Relaxed surfaces of Y3IrNi3 (R-3)

Miller indices refer to the conventional cell with roughly a = 12.5 Å, c = 5.5 Å. A slab's termination, or an adsorbate's site, needn't be the most stable one. Unless it was free, the lattice is the bulk crystal's, which may come from another functional.

A (10-11) slab (12 Ir, 36 Ni and 36 Y atoms), relaxed in r2SCAN with the first 38 atoms held:
84
Lattice="7.5753 0 0 -1.3704 13.8216 0 0 0 30.2346" pbc="T T F"
Y 0.98 5.788 11.996
Y 4.082 12.698 11.996
Y 4.996 6.9 12.628
Y 0.524 13.811 12.628
Ni 5.977 4.453 12.813
Ni 1.504 11.363 12.813
Ir 6.89 1.059 13.079
Ir 2.417 7.97 13.079
Ni 3.331 4.576 13.344
Ni 6.433 11.487 13.344
Y 4.311 2.128 13.529
Y -0.162 9.039 13.529
Y 0.752 3.241 14.162
Y 3.854 10.151 14.162
Ni -0.305 6.236 14.496
Ni 2.798 13.147 14.496
Ni 2.011 0.85 15.339
Ni 5.113 7.76 15.339
Y 2.498 6.358 15.402
Y 5.6 13.269 15.402
Ir 6.205 2.117 15.568
Ir 1.732 9.028 15.568
Y 5.439 4.788 15.734
Y 0.966 11.698 15.734
Ni 2.823 3.385 15.796
Ni 5.926 10.296 15.796
Ni 0.666 4.91 16.64
Ni 3.769 11.82 16.64
Y 4.082 0.994 16.974
Y -0.39 7.905 16.974
Y 0.524 2.106 17.606
Y 3.626 9.017 17.606
Ni 4.606 6.57 17.791
Ni 0.133 13.481 17.791
Ir 5.52 3.176 18.057
Ir 1.047 10.087 18.057
Ni 1.96 6.693 18.322
Ni 5.063 13.604 18.322
Y 6.074 9.309 7.945
Y 1.742 11.119 7.854
Ir -0.771 12.183 8.291
Y 0.719 6.187 8.524
Ni 5.878 4.494 8.612
Y 4.321 13.673 8.589
Ni 3.492 8.85 8.663
Ni 4.699 2.41 8.782
Y 1.939 1.017 8.94
Ni 1.108 8.795 8.959
Ir 5.18 6.892 9.341
Ni 4.344 11.097 9.301
Ni 0.906 3.933 9.794
Ni 1.97 12.628 10.133
Y 3.7 4.433 10.326
Ir 2.769 7.156 10.291
Ni -0.4 7.827 10.485
Ni 6.482 5.333 10.642
Ni 5.06 9.05 10.614
Ir -1.349 13.703 10.554
Ni 3.898 1.217 10.658
Y -0.568 10.983 10.659
Y 6.604 2.494 10.758
Y 2.495 9.817 11.003
Ni 2.037 2.655 11.5
Y 6.056 11.136 18.537
Y 3.025 4.256 18.599
Y 6.927 5.349 19.024
Y 2.485 12.279 19.048
Ni 2.594 1.492 19.555
Ni 5.813 8.271 19.604
Ni 0.792 3.095 20.223
Y 5.589 1.663 20.332
Y 1.023 8.412 20.301
Ni 3.722 9.947 20.358
Ir 0.456 11.105 20.614
Ir 5 4.327 20.745
Ni 1.396 5.529 20.669
Y 3.956 6.837 20.753
Ni 4.503 12.418 20.761
Y -0.482 13.681 20.76
Ni 3.599 0.126 21.215
Ni 6.699 6.553 21.293
Y 5.858 10.02 21.826
Y 2.834 3.223 21.85
Y 2.469 11.504 22.353

A (14-50) slab (10 Ir, 30 Ni and 30 Y atoms), relaxed in r2SCAN with the first 14 atoms held:
70
Lattice="5.5807 0 0 1.8602 19.4285 0 0 0 25.8004" pbc="T T F"
Ni 5.236 8.07 12.459
Ni 2.205 11.356 12.457
Y 6.092 14.059 12.61
Y 3.21 16.493 12.598
Y 3.21 0.342 12.912
Ir 1.86 2.776 12.9
Ir 4.651 2.776 12.9
Y 0.511 5.209 12.888
Ni 3.376 6.061 12.899
Ni 2.205 18.918 12.902
Y 2.371 8.487 13.202
Y 5.07 10.921 13.19
Ni 3.376 13.624 13.343
Ni 5.926 16.91 13.341
Ni 5.854 17.586 7.848
Y 2.186 0.342 7.877
Y 4.685 2.946 7.874
Y 1.793 5.746 7.898
Ir 3.056 8.139 7.94
Ir 5.869 8.094 7.924
Y 4.497 10.498 8.05
Ni 4.568 5.793 8.17
Ni 3.156 13.695 8.283
Y 5.958 14.06 8.346
Ni 1.833 11.694 8.448
Y 3.175 16.545 8.447
Ni 5.082 0.09 8.604
Ni 1.852 2.933 8.641
Ni 5.925 4.554 9.826
Ni 3.302 1.266 9.996
Y 1.542 9.369 10.062
Y 4.36 7.25 10.226
Ni 6.024 11.816 10.433
Ir 1.847 15.192 10.408
Ir 4.626 15.226 10.433
Y 6.082 17.677 10.476
Ni 3.371 18.637 10.463
Y 3.3 12.725 10.616
Y 0.463 1.635 10.782
Y 3.214 4.057 10.81
Ni 1.616 6.53 10.904
Ni 4.239 10.003 10.945
Ni 6.923 14.976 14.856
Ni 3.965 18.45 14.896
Y 0.506 1.494 14.99
Y 3.257 3.916 15.019
Y 2.28 12.255 15.185
Ni 2.209 6.343 15.337
Y 5.079 7.303 15.324
Ir 0.955 9.753 15.368
Ir 3.733 9.787 15.392
Ni 5.137 13.164 15.368
Y 6.802 17.729 15.574
Y 4.039 15.61 15.739
Ni 0.418 4.285 15.804
Ni 3.376 0.997 15.974
Ni 1.868 2.618 17.159
Ni 4.219 5.461 17.196
Y 2.406 8.434 17.354
Ni 3.748 13.286 17.353
Y 5.203 10.919 17.454
Ni 2.425 11.285 17.517
Ni 6.594 19.187 17.63
Y 6.664 14.482 17.75
Y 4.616 2.605 17.927
Y 1.535 5.209 17.923
Ir 2.525 16.841 17.86
Ir 5.292 16.886 17.877
Y 3.787 19.233 17.902
Ni 5.308 7.394 17.953

A (4-3-11) slab (8 Ir, 24 Ni and 24 Y atoms), relaxed in r2SCAN with the first 24 atoms held:
56
Lattice="8.232 0 0 -0.9284 11.8141 0 0 0 25.4239" pbc="T T F"
Y 1.038 2.571 10.837
Ni 3.678 9.36 10.785
Y 5.92 4.298 10.981
Ir 0 0 11.075
Y 1.384 7.516 11.168
Y 6.265 9.243 11.312
Ni 3.625 2.454 11.364
Ni 4.472 6.836 11.612
Y 1.729 11.239 11.666
Ni 0.379 5.16 11.819
Ir 6.971 2.098 12.414
Ni 4.402 10.849 13.009
Y 3.052 4.77 13.163
Ni 0.309 9.174 13.217
Ni 2.084 1.742 13.465
Y 6.748 6.766 13.517
Y 3.398 8.493 13.661
Ir 5.71 4.195 13.754
Y 7.093 11.712 13.847
Y 4.672 1.625 13.992
Ni 1.103 6.649 14.043
Y 0.135 3.62 14.346
Ni 1.95 11.031 14.291
Ni 6.089 9.355 14.499
Y 7.275 8.193 7.898
Ni 5.698 0.745 7.958
Ni 1.084 2.566 8.187
Y 2.748 10.381 8.209
Y 0.085 0.108 8.272
Y 3.953 3.073 8.415
Ir 1.652 7.768 8.415
Ni 6.289 5.153 8.461
Ni 6.883 2.792 8.608
Y 0.738 5.194 8.673
Ni 5.328 10.085 8.866
Y 4.224 7.054 9.036
Ni 2.687 0.939 9.312
Ir 0.351 9.827 9.632
Ni 6.943 6.665 10.246
Y 5.579 0.616 10.495
Ni 2.957 4.844 10.451
Ir 4.42 6.2 15.206
Ni 2.894 3.153 15.542
Y 0.491 8.973 15.8
Ni 7.664 5.913 15.956
Ni 7.038 1.415 16.206
Y 4.075 10.894 16.186
Ni 6.738 10.851 16.375
Y 1.835 0.81 16.532
Y 5.616 4.082 16.533
Ir 3.102 8.276 16.49
Y 2.043 5.651 16.623
Ni 4.599 1.703 16.673
Ni 0.062 3.395 16.848
Y 5.7 7.825 16.933
Ir 1.908 10.278 17.668

A (02-21) slab (12 Ir, 36 Ni and 36 Y atoms), relaxed in r2SCAN with the first 32 atoms held:
84
Lattice="8.232 0 0 -3.1876 16.1525 0 0 0 27.4272" pbc="T T F"
Y 0.21 2.75 11.57
Y -1.384 10.827 11.57
Ir 0 0 11.937
Ir -1.594 8.076 11.937
Y 6.428 5.326 12.304
Y 4.834 13.402 12.304
Y 1.064 7.542 12.566
Y -0.53 15.619 12.566
Ni 1.285 4.949 13.024
Ni -0.309 13.025 13.024
Ni 3.737 6.242 13.082
Ni 2.143 14.319 13.082
Y 3.56 3.059 13.275
Y 1.967 11.135 13.275
Ni 6.148 2.546 13.442
Ni 4.554 10.622 13.442
Ir 1.261 1.534 13.897
Ir -0.333 9.611 13.897
Ni 4.607 0.522 14.352
Ni 3.013 8.599 14.352
Y 7.194 0.009 14.519
Y 5.6 8.086 14.519
Ni 5.424 4.902 14.712
Ni 3.83 12.979 14.712
Ni -0.356 6.196 14.77
Ni -1.95 14.272 14.77
Y -0.135 3.602 15.228
Y -1.729 11.679 15.228
Y 2.732 5.819 15.49
Y 1.139 13.895 15.49
Ir 2.522 3.069 15.857
Ir 0.928 11.145 15.857
Y 3.764 6.302 7.863
Y 5.066 0.993 8.339
Y 2.56 10.022 8.486
Y 7.104 4.259 8.708
Ir 4.073 3.673 8.835
Y 5.152 12.851 8.898
Ni 1.629 2.915 9.057
Y -0.936 8.264 9.189
Ni 5.343 10.303 9.246
Ni -0.418 11.1 9.204
Y 1.177 0.099 9.344
Ni 7.245 1.64 9.546
Ni 1.807 7.567 9.6
Ir 3.686 14.993 9.807
Ir 5.448 6.168 9.9
Ni 0.487 15.504 9.96
Ni 3.307 1.801 10.326
Ni 0.088 6.03 10.441
Y 1.632 13.049 10.37
Ni 1.251 9.893 10.559
Ni -1.005 13.586 10.599
Ni 5.503 3.136 10.748
Y 2.722 5.081 10.666
Ni 3.714 11.164 10.779
Y 4.053 8.453 11.178
Y 5.569 0.551 11.6
Y 2.213 0.286 16.119
Y 0.529 8.345 16.209
Y 3.577 10.611 16.158
Y 5.091 2.646 16.629
Ni 3.629 8.072 16.942
Ni 2.317 16.135 16.914
Ni -1.229 13.748 17.343
Ni 7.77 0.916 17.376
Ni 0.878 5.026 17.371
Y 6.367 5.884 17.426
Ni 5.874 9.449 17.371
Y 4.317 14.2 17.417
Ni 7.553 3.233 17.804
Ni 5.486 11.814 17.825
Ir 3.652 4.907 17.89
Ir 2.275 12.305 17.978
Ni 1.858 9.475 18.157
Ni 3.697 0.684 18.252
Y -0.246 11.082 18.468
Ni -1.753 15.951 18.462
Y 1.951 2.791 18.585
Ni -0.71 8.272 18.654
Ir 5.015 7.716 18.843
Y 2.105 6.865 19.02
Y 0.935 14.444 18.958
Y 3.983 10.239 19.432
